Relaxed point defects in Sb2Se2S (Pnma)

Each is one defect in a periodic cell, named by the atoms that it adds and removes. Nearby atoms may have rearranged, and its site needn't be the most stable one. Unless it was free, the lattice is the bulk crystal's, which may come from another functional.

One S vacancy (S11Sb24Se24, charge +2), loosely relaxed in r2SCAN+rVV10:
59
Lattice="0 0 -11.4756 0 -11.8246 0 -12.009 0 0" pbc="T T T"
Sb -10.341 -8.841 -11.201
Sb -10.324 -4.925 -11.163
Sb -10.319 -0.955 -11.171
Se -4.457 -8.884 -10.868
Se -4.527 -4.998 -10.719
Se -4.546 -0.947 -10.729
S -0.536 -8.864 -10.115
S -0.544 -4.894 -10.127
S -0.531 -0.998 -10.118
Sb -5.819 -10.786 -9.609
Sb -5.822 -6.972 -9.617
Se -9.505 -10.831 -9.388
Se -9.519 -6.874 -9.381
Se -9.468 -2.947 -9.366
Sb -5.719 -2.975 -9.289
Se -3.508 -2.987 -7.885
Sb -11.642 -10.802 -7.786
Se -3.667 -10.779 -7.809
Se -3.719 -7.06 -7.798
Sb -11.658 -6.857 -7.761
Sb -11.591 -2.91 -7.748
S -6.554 -4.877 -7.098
S -6.524 -1.057 -7.12
Se -10.458 -8.828 -6.442
Se -10.461 -4.913 -6.39
Se -10.456 -0.918 -6.397
Sb -4.294 -5.03 -6.072
Sb -4.27 -1.031 -6.083
Sb -3.822 -8.98 -5.79
Sb -7.617 -2.943 -5.539
Sb -7.709 -10.795 -5.262
Sb -7.728 -6.893 -5.275
Se -1.502 -10.814 -5.134
Se -1.515 -6.945 -5.128
Se -1.528 -2.98 -5.107
S -5.414 -10.766 -4.351
S -5.434 -6.997 -4.372
S -5.477 -2.961 -4.317
Sb -0.326 -8.882 -3.704
Sb -0.414 -4.93 -3.688
Se -8.45 -5.005 -3.601
Sb -0.431 -1.044 -3.643
Se -8.443 -0.865 -3.607
Se -8.488 -8.86 -3.482
Se -2.502 -8.87 -2.171
Se -2.574 -4.938 -2.155
Se -2.596 -0.971 -2.15
Sb -6.255 -4.897 -2.058
Sb -6.237 -8.84 -1.994
Sb -6.253 -0.983 -2.038
S -11.562 -2.941 -1.503
S -11.511 -10.85 -1.445
S -11.511 -6.883 -1.436
Se -7.55 -2.943 -0.814
Se -7.478 -6.866 -0.66
Se -7.455 -10.821 -0.642
Sb -1.701 -10.849 -0.328
Sb -1.707 -6.894 -0.331
Sb -1.719 -2.966 -0.332

One Se vacancy (S12Sb24Se23, charge +2), relaxed in r2SCAN+rVV10:
59
Lattice="0 0 -11.4756 0 -11.8246 0 -12.009 0 0" pbc="T T T"
Sb -10.325 -4.917 -11.158
Sb -10.351 -0.987 -11.154
Sb -10.347 -8.85 -11.148
Se -4.529 -4.958 -10.732
Se -4.497 -0.935 -10.726
Se -4.466 -9 -10.647
S -0.531 -8.867 -10.061
S -0.525 -4.929 -10.059
S -0.535 -0.994 -10.062
Sb -6.122 -10.876 -9.929
Sb -5.733 -6.977 -9.386
Sb -5.751 -2.946 -9.43
Se -9.496 -10.834 -9.334
Se -9.473 -6.892 -9.338
Se -9.467 -2.956 -9.341
Se -3.503 -6.947 -7.899
Se -3.524 -2.932 -7.917
Sb -11.606 -6.864 -7.756
Sb -11.599 -2.936 -7.755
Sb -11.615 -10.81 -7.704
S -6.509 -8.92 -7.103
S -6.49 -4.925 -7.133
S -6.513 -0.914 -7.116
Se -10.443 -8.835 -6.358
Se -10.45 -4.905 -6.355
Se -10.443 -0.964 -6.363
Sb -4.177 -4.942 -6.237
Sb -4.384 -8.756 -5.899
Sb -4.377 -1.115 -5.948
Sb -7.699 -10.814 -5.423
Sb -7.682 -6.851 -5.443
Sb -7.687 -2.929 -5.447
Se -1.567 -10.872 -5.131
Se -1.549 -6.932 -5.099
Se -1.553 -2.986 -5.101
S -5.367 -6.975 -4.397
S -5.367 -2.856 -4.413
S -5.504 -10.819 -4.247
Sb -0.401 -8.92 -3.73
Sb -0.401 -4.958 -3.705
Sb -0.401 -1.001 -3.728
Se -8.463 -8.817 -3.59
Se -8.251 -4.901 -3.614
Se -8.472 -1.009 -3.592
Se -2.55 -8.878 -2.138
Sb -6.282 -8.791 -2.131
Se -2.538 -4.935 -2.123
Sb -6.275 -1.027 -2.134
Se -2.547 -0.997 -2.137
Sb -6.175 -4.919 -1.788
S -11.496 -10.846 -1.418
S -11.512 -6.9 -1.397
S -11.505 -2.957 -1.392
Se -7.536 -10.817 -0.79
Se -7.492 -6.871 -0.641
Se -7.487 -2.948 -0.643
Sb -1.7 -10.854 -0.343
Sb -1.703 -6.908 -0.31
Sb -1.697 -2.979 -0.303

One Se vacancy (S12Sb24Se23, charge -2), relaxed in r2SCAN+rVV10:
59
Lattice="0 0 -11.4756 0 -11.8246 0 -12.009 0 0" pbc="T T T"
Sb -10.287 -8.825 -11.153
Sb -10.295 -4.883 -11.154
Sb -10.303 -0.975 -11.172
Se -4.507 -4.884 -10.858
Se -4.501 -8.832 -10.812
Se -4.38 -0.966 -10.808
S -0.527 -8.853 -10.085
S -0.522 -4.935 -10.072
S -0.535 -0.98 -10.097
Sb -5.617 -10.803 -9.375
Sb -5.568 -2.902 -9.45
Se -9.514 -10.821 -9.326
Se -9.493 -6.895 -9.312
Sb -5.557 -6.845 -9.34
Se -9.517 -2.941 -9.326
Se -3.431 -6.734 -7.862
Sb -11.673 -10.787 -7.789
Sb -11.683 -6.86 -7.792
Sb -11.696 -2.927 -7.771
Se -3.525 -2.821 -7.804
Sb -3.924 -9.981 -7.217
S -6.243 -9.064 -7.127
S -6.515 -4.862 -7.105
S -6.587 -0.976 -6.979
Se -10.513 -8.841 -6.401
Se -10.497 -4.897 -6.425
Se -10.511 -0.947 -6.423
Sb -4.282 -4.919 -6.086
Sb -4.376 -0.714 -5.875
Sb -7.679 -10.8 -5.416
Sb -7.724 -2.926 -5.389
Sb -7.589 -6.883 -5.304
Se -1.532 -10.899 -5.054
Se -1.554 -6.924 -5.08
Se -1.523 -2.988 -5.073
S -5.44 -6.832 -4.21
S -5.619 -2.99 -4.155
S -5.577 -10.885 -4.149
Sb -0.368 -8.887 -3.722
Sb -0.356 -4.976 -3.73
Sb -0.325 -1.031 -3.716
Se -8.518 -8.814 -3.579
Se -8.598 -5.002 -3.605
Se -8.6 -0.966 -3.587
Se -2.526 -8.868 -2.151
Sb -6.387 -4.904 -2.114
Se -2.509 -4.923 -2.145
Sb -6.431 -0.957 -2.08
Se -2.495 -1.002 -2.148
Sb -6.401 -8.805 -1.943
S -11.478 -10.835 -1.408
S -11.491 -6.9 -1.404
S -11.469 -2.961 -1.362
Se -7.617 -2.951 -0.671
Se -7.578 -10.798 -0.646
Se -7.562 -6.869 -0.594
Sb -1.698 -10.846 -0.349
Sb -1.702 -6.902 -0.32
Sb -1.714 -2.954 -0.304

One Se vacancy (S12Sb24Se23, charge -1, atomic moments summing to 0.5 μB), loosely relaxed in r2SCAN+rVV10:
59
Lattice="0 0 -11.4756 0 -11.8246 0 -12.009 0 0" pbc="T T T"
Sb -10.307 -8.845 -11.172
Sb -10.298 -4.902 -11.165
Sb -10.296 -0.967 -11.192
Se -4.493 -8.855 -10.829
Se -4.435 -4.901 -10.809
Se -4.334 -0.888 -10.619
S -0.518 -8.844 -10.094
S -0.516 -4.91 -10.087
S -0.517 -0.986 -10.117
Sb -5.651 -6.866 -9.516
Sb -5.589 -2.894 -9.41
Se -9.496 -10.831 -9.348
Se -9.486 -6.883 -9.343
Se -9.49 -2.937 -9.344
Sb -5.527 -10.726 -9.178
Se -3.543 -6.992 -7.897
Sb -11.646 -10.8 -7.794
Sb -11.652 -6.852 -7.778
Se -3.512 -2.986 -7.787
Sb -11.65 -2.921 -7.785
S -6.654 -8.908 -7.131
S -6.54 -4.939 -7.091
S -6.55 -0.972 -7.106
Sb -4.294 -9.455 -6.704
Se -10.493 -8.843 -6.408
Se -10.47 -4.888 -6.412
Se -10.487 -0.94 -6.411
Sb -4.335 -5.085 -6.012
Sb -4.35 -0.985 -6.007
Sb -7.692 -2.953 -5.389
Sb -7.742 -10.827 -5.349
Sb -7.678 -6.879 -5.347
Se -1.58 -10.86 -5.117
Se -1.544 -6.916 -5.106
Se -1.536 -2.979 -5.087
S -5.532 -10.865 -4.279
S -5.483 -6.903 -4.28
S -5.47 -2.953 -4.316
Sb -0.383 -8.899 -3.76
Sb -0.384 -0.997 -3.753
Sb -0.358 -4.964 -3.724
Se -8.524 -8.852 -3.56
Se -8.508 -4.908 -3.56
Se -8.509 -1.015 -3.531
Se -2.529 -8.863 -2.165
Se -2.515 -4.924 -2.159
Sb -6.299 -4.891 -2.056
Se -2.527 -0.974 -2.15
Sb -6.343 -8.865 -2.009
Sb -6.349 -0.927 -2.002
S -11.475 -10.827 -1.412
S -11.482 -6.891 -1.42
S -11.482 -2.945 -1.416
Se -7.505 -6.852 -0.665
Se -7.519 -10.813 -0.623
Se -7.472 -2.927 -0.6
Sb -1.695 -10.838 -0.357
Sb -1.704 -6.901 -0.347
Sb -1.689 -2.941 -0.319

One Sb vacancy (S12Sb23Se24, charge -3), relaxed in r2SCAN+rVV10:
59
Lattice="0 0 -11.4756 0 -11.8246 0 -12.009 0 0" pbc="T T T"
Sb -10.317 -8.836 -11.171
Sb -10.41 -4.919 -11.212
Sb -10.308 -0.984 -11.167
Se -4.315 -8.697 -11.003
Se -4.325 -1.212 -11.025
Se -4.498 -4.953 -10.794
S -0.567 -8.866 -10.122
S -0.559 -0.993 -10.13
S -0.543 -4.92 -10.015
Sb -5.591 -7.008 -9.572
Sb -5.598 -2.89 -9.577
Se -9.512 -2.927 -9.352
Se -9.544 -10.83 -9.347
Se -9.516 -6.907 -9.348
Se -3.699 -10.842 -7.93
Se -3.518 -6.926 -7.857
Se -3.518 -2.944 -7.877
Sb -11.709 -10.797 -7.764
Sb -11.668 -6.837 -7.786
Sb -11.657 -2.932 -7.78
S -6.576 -4.915 -7.074
S -6.573 -8.835 -7.013
S -6.578 -1.016 -7.016
Se -10.478 -8.845 -6.428
Se -10.459 -4.891 -6.435
Se -10.477 -0.926 -6.423
Sb -4.271 -0.899 -6.162
Sb -4.266 -8.987 -6.143
Sb -4.38 -4.945 -6.018
Sb -7.68 -6.946 -5.409
Sb -7.682 -2.868 -5.385
Sb -7.658 -10.822 -5.334
Se -1.445 -10.869 -5.054
Se -1.481 -6.936 -5.073
Se -1.468 -2.981 -5.074
S -5.42 -10.842 -4.312
S -5.507 -6.818 -4.256
S -5.511 -3.026 -4.234
Sb -0.25 -8.878 -3.734
Sb -0.235 -1.046 -3.734
Sb -0.388 -4.964 -3.601
Se -8.462 -8.866 -3.536
Se -8.592 -4.917 -3.543
Se -8.464 -0.949 -3.52
Se -2.453 -8.878 -2.202
Sb -6.413 -4.907 -2.152
Se -2.628 -4.934 -2.195
Se -2.446 -0.992 -2.209
Sb -6.286 -8.863 -1.869
Sb -6.273 -0.957 -1.869
S -11.483 -10.835 -1.41
S -11.507 -6.867 -1.409
S -11.505 -2.992 -1.426
Se -7.543 -6.912 -0.609
Se -7.54 -2.913 -0.621
Se -7.389 -10.824 -0.465
Sb -1.698 -10.857 -0.336
Sb -1.846 -6.988 -0.334
Sb -1.837 -2.897 -0.347

One Sb vacancy (S12Sb23Se24, charge -2, atomic moments summing to 0.7 μB), relaxed in r2SCAN+rVV10:
59
Lattice="0 0 -11.4756 0 -11.8246 0 -12.009 0 0" pbc="T T T"
Sb -10.315 -8.837 -11.178
Sb -10.401 -4.919 -11.203
Sb -10.308 -0.975 -11.169
Se -4.348 -1.15 -10.967
Se -4.322 -8.719 -10.941
Se -4.482 -4.938 -10.784
S -0.555 -8.87 -10.127
S -0.551 -0.989 -10.127
S -0.534 -4.923 -10.009
Sb -5.626 -6.988 -9.577
Sb -5.631 -2.882 -9.58
Se -9.528 -10.826 -9.356
Se -9.505 -6.913 -9.354
Se -9.5 -2.926 -9.359
Se -3.671 -10.828 -7.953
Se -3.527 -6.931 -7.865
Se -3.528 -2.924 -7.884
Sb -11.681 -10.798 -7.765
Sb -11.651 -6.84 -7.785
Sb -11.638 -2.934 -7.78
S -6.59 -4.911 -7.081
S -6.598 -8.838 -7.033
S -6.597 -1 -7.027
Se -10.473 -8.85 -6.412
Se -10.453 -4.894 -6.428
Se -10.469 -0.928 -6.412
Sb -4.306 -8.96 -6.163
Sb -4.298 -0.889 -6.184
Sb -4.389 -4.931 -6.045
Sb -7.68 -6.931 -5.41
Sb -7.679 -2.874 -5.384
Sb -7.665 -10.817 -5.33
Se -1.477 -10.877 -5.068
Se -1.493 -6.943 -5.086
Se -1.484 -2.986 -5.088
S -5.425 -10.84 -4.296
S -5.483 -6.831 -4.28
S -5.488 -3.009 -4.246
Sb -0.279 -8.89 -3.74
Sb -0.27 -1.044 -3.74
Sb -0.394 -4.967 -3.618
Se -8.433 -8.858 -3.523
Se -8.568 -4.92 -3.537
Se -8.447 -0.957 -3.512
Se -2.477 -8.877 -2.192
Se -2.615 -4.936 -2.186
Se -2.469 -0.999 -2.194
Sb -6.389 -4.929 -2.146
Sb -6.289 -8.895 -1.851
Sb -6.289 -0.978 -1.867
S -11.491 -10.841 -1.421
S -11.504 -6.866 -1.414
S -11.508 -2.995 -1.427
Se -7.518 -6.915 -0.601
Se -7.521 -2.944 -0.613
Se -7.391 -10.845 -0.459
Sb -1.696 -10.859 -0.337
Sb -1.813 -6.983 -0.338
Sb -1.806 -2.905 -0.343

One interstitial S atom (S13Sb24Se24, charge -2), loosely relaxed in r2SCAN+rVV10:
61
Lattice="0 0 -11.4756 0 -11.8246 0 -12.009 0 0" pbc="T T T"
Sb -10.076 -8.867 -11.175
Sb -10.275 -4.952 -11.092
Sb -10.266 -0.958 -11.088
Se -4.505 -5.006 -10.872
Se -4.503 -1.055 -10.871
Se -4.526 -8.944 -10.756
S -0.384 -8.928 -10.413
S -0.548 -4.996 -10.187
S -0.549 -0.969 -10.195
Sb -5.871 -10.941 -9.589
Sb -5.88 -6.947 -9.587
Sb -5.729 -3.031 -9.597
Se -9.502 -10.829 -9.37
Se -9.539 -6.953 -9.362
Se -9.488 -2.969 -9.347
Se -3.728 -11.055 -7.95
Se -3.738 -6.777 -7.958
Se -3.617 -3.005 -7.919
S -1.634 -8.887 -7.633
Sb -11.916 -10.726 -7.465
Sb -11.957 -6.979 -7.451
Sb -11.595 -2.96 -7.535
S -6.569 -8.907 -7.208
S -6.668 -4.912 -7.093
S -6.662 -1.065 -7.088
Se -10.397 -8.837 -6.383
Sb -4.2 -8.915 -6.315
Se -10.324 -4.845 -6.302
Se -10.331 -1.084 -6.287
Sb -4.413 -4.927 -6.085
Sb -4.412 -1.084 -6.091
Sb -7.682 -10.863 -5.433
Sb -7.686 -6.908 -5.422
Sb -7.844 -2.971 -5.375
Se -1.502 -3.012 -5.173
Se -1.414 -10.97 -5.104
Se -1.431 -6.858 -5.086
S -5.475 -10.878 -4.357
S -5.471 -6.928 -4.36
S -5.545 -3.009 -4.297
Sb -0.261 -4.89 -3.703
Sb -0.253 -1.111 -3.716
Se -8.448 -8.898 -3.58
Sb -0.273 -8.917 -3.608
Se -8.481 -5 -3.544
Se -8.497 -0.963 -3.547
Se -2.524 -8.9 -2.273
Se -2.484 -4.946 -2.234
Se -2.488 -1.05 -2.249
Sb -6.261 -8.875 -2.103
Sb -6.253 -4.912 -2.124
Sb -6.263 -1.015 -2.131
S -11.459 -10.899 -1.624
S -11.45 -6.91 -1.606
S -11.461 -2.992 -1.442
Se -7.446 -10.856 -0.735
Se -7.442 -6.901 -0.727
Se -7.48 -2.968 -0.715
Sb -1.603 -10.882 -0.412
Sb -1.592 -6.95 -0.397
Sb -1.66 -2.994 -0.389

One interstitial S atom (S13Sb24Se24, charge -1, atomic moments summing to 0.7 μB), relaxed in r2SCAN+rVV10:
61
Lattice="0 0 -11.4756 0 -11.8246 0 -12.009 0 0" pbc="T T T"
Sb -10.126 -8.894 -11.277
Sb -10.334 -4.975 -11.159
Sb -10.341 -0.99 -11.18
Se -4.468 -4.986 -10.786
Se -4.474 -1.042 -10.798
Se -4.464 -8.924 -10.716
S -0.469 -8.934 -10.545
S -0.611 -4.981 -10.261
S -0.612 -1.031 -10.264
Sb -5.77 -10.92 -9.489
Sb -5.763 -6.934 -9.479
Sb -5.688 -3.016 -9.46
Se -9.565 -10.841 -9.437
Se -9.584 -6.983 -9.423
Se -9.515 -2.993 -9.413
S -1.431 -8.877 -8.143
Se -3.671 -10.986 -7.831
Se -3.669 -6.813 -7.814
Se -3.577 -2.983 -7.843
Sb -11.79 -10.816 -7.579
Sb -11.806 -6.939 -7.566
Sb -11.553 -2.97 -7.569
S -6.58 -8.888 -7.096
S -6.627 -4.897 -7.032
S -6.63 -1.051 -7.029
Se -10.377 -8.874 -6.415
Se -10.273 -4.825 -6.288
Se -10.292 -1.086 -6.304
Sb -4.331 -8.902 -6.092
Sb -4.384 -4.909 -5.997
Sb -4.394 -1.053 -6.016
Sb -7.708 -10.84 -5.338
Sb -7.701 -6.867 -5.349
Sb -7.797 -2.953 -5.301
Se -1.443 -10.906 -5.212
Se -1.442 -6.952 -5.192
Se -1.476 -3.028 -5.201
S -5.474 -10.846 -4.304
S -5.464 -6.925 -4.315
S -5.523 -2.997 -4.199
Sb -0.271 -4.951 -3.759
Sb -0.285 -1.082 -3.783
Sb -0.31 -8.93 -3.721
Se -8.451 -8.869 -3.521
Se -8.48 -4.98 -3.471
Se -8.497 -0.948 -3.481
Se -2.56 -8.928 -2.339
Se -2.539 -4.969 -2.336
Se -2.549 -1.053 -2.347
Sb -6.269 -8.856 -2.001
Sb -6.266 -4.892 -2.021
Sb -6.278 -1.001 -2.025
S -11.503 -10.936 -1.628
S -11.504 -6.922 -1.63
S -11.508 -3.014 -1.561
Se -7.442 -10.827 -0.632
Se -7.439 -6.896 -0.62
Se -7.475 -2.95 -0.637
Sb -1.707 -10.955 -0.519
Sb -1.702 -6.928 -0.519
Sb -1.699 -3.021 -0.461

One interstitial Se atom (S12Sb24Se25, charge -2), relaxed in r2SCAN+rVV10:
61
Lattice="0 0 -11.4756 0 -11.8246 0 -12.009 0 0" pbc="T T T"
Sb -10.083 -8.864 -11.289
Sb -10.302 -4.938 -11.13
Sb -10.302 -0.964 -11.139
Se -4.52 -4.952 -10.823
Se -4.519 -1.004 -10.834
Se -4.54 -8.889 -10.704
S -0.372 -8.921 -10.494
S -0.561 -4.989 -10.187
S -0.57 -0.955 -10.199
Sb -5.894 -10.89 -9.557
Sb -5.898 -6.892 -9.544
Sb -5.745 -2.976 -9.541
Se -9.519 -10.797 -9.423
Se -9.567 -6.974 -9.401
Se -9.496 -2.958 -9.366
Se -3.783 -11.036 -7.881
Se -3.782 -6.695 -7.879
Se -3.648 -2.953 -7.865
Se -1.685 -8.862 -7.806
Sb -11.809 -10.746 -7.558
Sb -11.575 -2.943 -7.57
Sb -11.849 -6.917 -7.546
S -6.601 -8.856 -7.151
S -6.707 -4.841 -7.027
S -6.709 -1.034 -7.015
Se -10.388 -8.822 -6.385
Sb -4.236 -8.865 -6.255
Se -10.3 -4.798 -6.285
Se -10.32 -1.077 -6.283
Sb -4.453 -4.86 -6.012
Sb -4.46 -1.045 -6.026
Sb -7.715 -10.799 -5.378
Sb -7.713 -6.844 -5.375
Sb -7.901 -2.919 -5.319
Se -1.418 -10.945 -5.165
Se -1.511 -3.002 -5.199
Se -1.417 -6.855 -5.146
S -5.504 -10.827 -4.301
S -5.493 -6.876 -4.315
S -5.591 -2.96 -4.217
Sb -0.281 -1.088 -3.75
Sb -0.298 -8.904 -3.717
Sb -0.277 -4.881 -3.729
Se -8.465 -8.84 -3.534
Se -8.52 -4.966 -3.48
Se -8.54 -0.903 -3.49
Se -2.53 -8.889 -2.308
Se -2.507 -4.932 -2.255
Se -2.512 -1.041 -2.267
Sb -6.269 -8.827 -2.065
Sb -6.278 -4.859 -2.083
Sb -6.289 -0.977 -2.1
S -11.455 -10.918 -1.632
S -11.45 -6.871 -1.615
S -11.47 -2.98 -1.433
Se -7.446 -10.801 -0.692
Se -7.45 -6.859 -0.676
Se -7.505 -2.919 -0.673
Sb -1.614 -10.866 -0.447
Sb -1.609 -6.951 -0.444
Sb -1.684 -2.987 -0.404

One interstitial Se atom (S12Sb24Se25, charge -1, atomic moments summing to 0.6 μB), relaxed in r2SCAN+rVV10:
61
Lattice="0 0 -11.4756 0 -11.8246 0 -12.009 0 0" pbc="T T T"
Sb -10.063 -8.858 -11.304
Sb -10.338 -4.932 -11.158
Sb -10.342 -0.963 -11.167
Se -4.49 -4.958 -10.776
Se -4.5 -1.009 -10.791
Se -4.505 -8.891 -10.723
S -0.404 -8.922 -10.58
S -0.598 -4.967 -10.221
S -0.604 -0.979 -10.227
Sb -5.81 -10.887 -9.497
Sb -5.811 -6.903 -9.495
Sb -5.723 -2.984 -9.467
Se -9.55 -10.802 -9.423
Se -9.577 -6.957 -9.419
Se -9.512 -2.957 -9.389
Se -1.548 -8.825 -8.245
Se -3.725 -10.962 -7.814
Se -3.732 -6.767 -7.792
Se -3.616 -2.953 -7.832
Sb -11.756 -10.803 -7.599
Sb -11.772 -6.876 -7.576
Sb -11.567 -2.937 -7.576
S -6.634 -8.859 -7.081
S -6.666 -4.855 -7.013
S -6.665 -1.025 -7.017
Se -10.405 -8.841 -6.398
Se -10.277 -4.767 -6.262
Se -10.314 -1.057 -6.286
Sb -4.387 -8.867 -6.074
Sb -4.419 -4.865 -5.977
Sb -4.428 -1.028 -6.008
Sb -7.746 -10.814 -5.337
Sb -7.734 -6.832 -5.34
Sb -7.835 -2.926 -5.301
Se -1.459 -10.889 -5.208
Se -1.449 -6.909 -5.192
Se -1.507 -3 -5.199
S -5.512 -10.811 -4.292
S -5.498 -6.899 -4.3
S -5.552 -2.967 -4.192
Sb -0.289 -4.913 -3.763
Sb -0.303 -1.051 -3.782
Sb -0.324 -8.907 -3.736
Se -8.478 -8.839 -3.517
Se -8.501 -4.947 -3.456
Se -8.531 -0.921 -3.468
Se -2.562 -8.892 -2.326
Se -2.534 -4.939 -2.3
Se -2.548 -1.038 -2.314
Sb -6.286 -8.832 -2.016
Sb -6.277 -4.853 -2.022
Sb -6.301 -0.976 -2.032
S -11.497 -10.92 -1.638
S -11.479 -6.881 -1.622
S -11.5 -2.98 -1.507
Se -7.455 -10.803 -0.633
Se -7.45 -6.86 -0.628
Se -7.498 -2.921 -0.633
Sb -1.694 -10.913 -0.511
Sb -1.671 -6.913 -0.501
Sb -1.698 -2.994 -0.43

One interstitial Sb atom (S12Sb25Se24, charge +5), loosely relaxed in r2SCAN+rVV10:
61
Lattice="0 0 -11.4756 0 -11.8246 0 -12.009 0 0" pbc="T T T"
Sb -10.318 -0.924 -11.266
Sb -10.361 -4.727 -10.994
Se -4.469 -4.998 -10.852
Se -4.436 -8.946 -10.813
Se -4.479 -1.074 -10.825
S -0.566 -0.931 -10.223
S -0.604 -4.898 -9.992
S -0.135 -8.703 -9.813
Sb -5.735 -3.044 -9.606
Sb -5.638 -10.9 -9.424
Sb -5.595 -6.983 -9.431
Se -9.581 -2.753 -9.355
Sb -9.732 -8.731 -9.309
Se -9.437 -11.262 -9.066
Se -9.539 -5.965 -8.392
Sb -11.842 -2.771 -7.891
Se -3.516 -10.928 -7.827
Se -3.496 -6.915 -7.809
Sb -0.176 -6.826 -7.776
Se -3.672 -3.017 -7.812
Sb -11.855 -10.946 -7.568
S -6.524 -8.9 -7.164
S -6.577 -5.023 -7.002
S -6.62 -0.973 -7.027
Se -10.519 -8.808 -6.669
Se -10.607 -4.752 -6.57
Se -10.556 -1.027 -6.275
Sb -4.332 -1.05 -6.053
Sb -4.349 -8.939 -6.021
Sb -4.324 -4.957 -5.96
Sb -7.662 -11.007 -5.455
Sb -7.624 -6.833 -5.458
Sb -7.76 -2.998 -5.283
Se -1.484 -10.924 -5.11
Se -1.533 -6.92 -5.1
Se -1.5 -3.033 -5.095
S -5.502 -6.98 -4.258
S -5.537 -10.815 -4.246
S -5.536 -3.033 -4.203
Sb -0.213 -1.074 -3.838
Sb -0.404 -8.891 -3.72
Se -8.603 -4.982 -3.581
Sb -0.364 -4.968 -3.647
Se -8.532 -1.002 -3.554
Se -8.678 -8.882 -3.417
Se -2.536 -8.851 -2.223
Se -2.473 -5.006 -2.092
Sb -6.441 -4.93 -2.068
Se -2.441 -0.963 -2.141
Sb -6.33 -8.87 -1.988
Sb -6.355 -0.991 -2.024
S -11.446 -10.788 -1.568
S -11.421 -6.895 -1.574
S -11.428 -3.065 -1.3
Sb -9.753 -8.796 -1.016
Se -7.517 -10.831 -0.554
Se -7.561 -2.959 -0.644
Se -7.573 -6.925 -0.519
Sb -1.683 -10.859 -0.439
Sb -1.619 -6.959 -0.373
Sb -1.72 -2.899 -0.268

One interstitial Sb atom (S12Sb25Se24, charge +3), loosely relaxed in r2SCAN+rVV10:
61
Lattice="0 0 -11.4756 0 -11.8246 0 -12.009 0 0" pbc="T T T"
Sb -10.562 -8.853 -11.152
Sb -10.35 -4.888 -11.144
Sb -10.346 -0.981 -11.142
Se -4.654 -8.876 -10.789
Se -4.546 -4.982 -10.811
Se -4.48 -1.036 -10.811
Sb -7.286 -8.807 -10.663
S -0.565 -4.899 -10.085
S -0.557 -0.991 -10.074
S -0.669 -8.859 -9.98
Sb -5.743 -2.988 -9.548
Se -9.473 -2.94 -9.352
Se -9.536 -10.867 -9.339
Se -9.552 -6.825 -9.338
Sb -5.554 -11.068 -9.159
Sb -5.577 -6.731 -9.102
Se -3.48 -2.992 -7.947
Se -3.353 -10.869 -7.839
Se -3.355 -6.911 -7.831
Sb -11.649 -10.804 -7.714
Sb -11.652 -6.825 -7.691
Sb -11.596 -2.908 -7.726
S -6.419 -8.896 -7.151
S -6.406 -4.938 -7.169
S -6.37 -0.995 -7.172
Se -10.479 -8.817 -6.394
Se -10.447 -4.87 -6.334
Se -10.455 -0.945 -6.343
Sb -4.148 -4.881 -6.086
Sb -4.13 -1.092 -6.108
Sb -4.217 -8.9 -5.973
Sb -7.68 -10.889 -5.552
Sb -7.698 -6.875 -5.543
Sb -7.677 -2.961 -5.295
Se -1.522 -10.853 -5.085
Se -1.53 -6.909 -5.073
Se -1.508 -2.977 -5.078
S -5.46 -10.82 -4.378
S -5.468 -6.941 -4.398
S -5.402 -2.962 -4.294
Se -8.489 -8.889 -3.825
Sb -0.423 -8.886 -3.653
Sb -0.378 -4.942 -3.668
Sb -0.376 -1.009 -3.685
Se -8.4 -4.933 -3.603
Se -8.386 -0.969 -3.582
Sb -6.227 -8.858 -2.563
Se -2.601 -8.865 -2.13
Se -2.559 -4.923 -2.143
Sb -6.162 -1.021 -2.05
Se -2.552 -0.977 -2.145
Sb -6.194 -4.878 -2.026
S -11.567 -10.794 -1.36
S -11.576 -6.924 -1.372
S -11.531 -2.941 -1.424
Se -7.695 -6.951 -1.051
Se -7.647 -10.763 -0.992
Se -7.44 -2.936 -0.705
Sb -1.789 -10.88 -0.314
Sb -1.796 -6.859 -0.318
Sb -1.698 -2.958 -0.276

One interstitial Sb atom (S12Sb25Se24, charge +2, atomic moments summing to 0.6 μB), relaxed in r2SCAN+rVV10:
61
Lattice="0 0 -11.4756 0 -11.8246 0 -12.009 0 0" pbc="T T T"
Sb -10.57 -8.798 -11.179
Sb -10.385 -0.982 -11.184
Sb -10.357 -4.876 -11.147
Se -4.485 -4.941 -10.856
Se -4.658 -8.888 -10.835
Se -4.494 -1.032 -10.838
Sb -7.424 -9.36 -10.383
S -0.575 -4.896 -10.091
S -0.589 -0.986 -10.108
S -0.722 -8.839 -10.041
Sb -5.676 -2.996 -9.498
Se -9.629 -10.876 -9.354
Se -9.571 -6.858 -9.363
Se -9.496 -2.926 -9.366
Sb -5.576 -6.834 -9.339
Sb -5.409 -11.065 -9.072
Se -3.418 -6.916 -7.889
Se -3.462 -2.975 -7.932
Se -3.183 -10.833 -7.755
Sb -11.629 -2.889 -7.752
Sb -11.679 -6.82 -7.738
Sb -11.732 -10.779 -7.548
S -6.372 -8.929 -7.164
S -6.437 -4.911 -7.16
S -6.352 -0.968 -7.189
Se -10.461 -8.785 -6.395
Se -10.47 -4.864 -6.395
Se -10.437 -0.942 -6.363
Sb -4.184 -4.905 -6.132
Sb -4.186 -8.894 -5.976
Sb -4.155 -1.077 -6.009
Sb -7.62 -10.832 -5.502
Sb -7.671 -6.82 -5.506
Sb -7.645 -2.954 -5.408
Se -1.444 -10.85 -5.055
Se -1.528 -6.912 -5.093
Se -1.488 -2.954 -5.093
S -5.407 -10.836 -4.373
S -5.46 -6.923 -4.373
S -5.392 -2.926 -4.372
Se -8.472 -8.836 -3.771
Se -8.406 -4.888 -3.661
Sb -0.383 -4.944 -3.701
Sb -0.382 -8.84 -3.631
Se -8.39 -0.977 -3.622
Sb -0.319 -1.035 -3.64
Sb -6.285 -8.724 -2.356
Se -2.59 -8.865 -2.152
Se -2.562 -4.913 -2.191
Se -2.537 -0.982 -2.178
Sb -6.223 -1.069 -2.071
Sb -6.259 -4.883 -2.003
S -11.584 -10.812 -1.395
S -11.59 -6.889 -1.396
S -11.531 -2.954 -1.433
Se -7.7 -10.803 -1.043
Se -7.557 -6.879 -0.833
Se -7.498 -2.944 -0.687
Sb -1.792 -10.868 -0.311
Sb -1.819 -6.87 -0.329
Sb -1.728 -2.954 -0.318
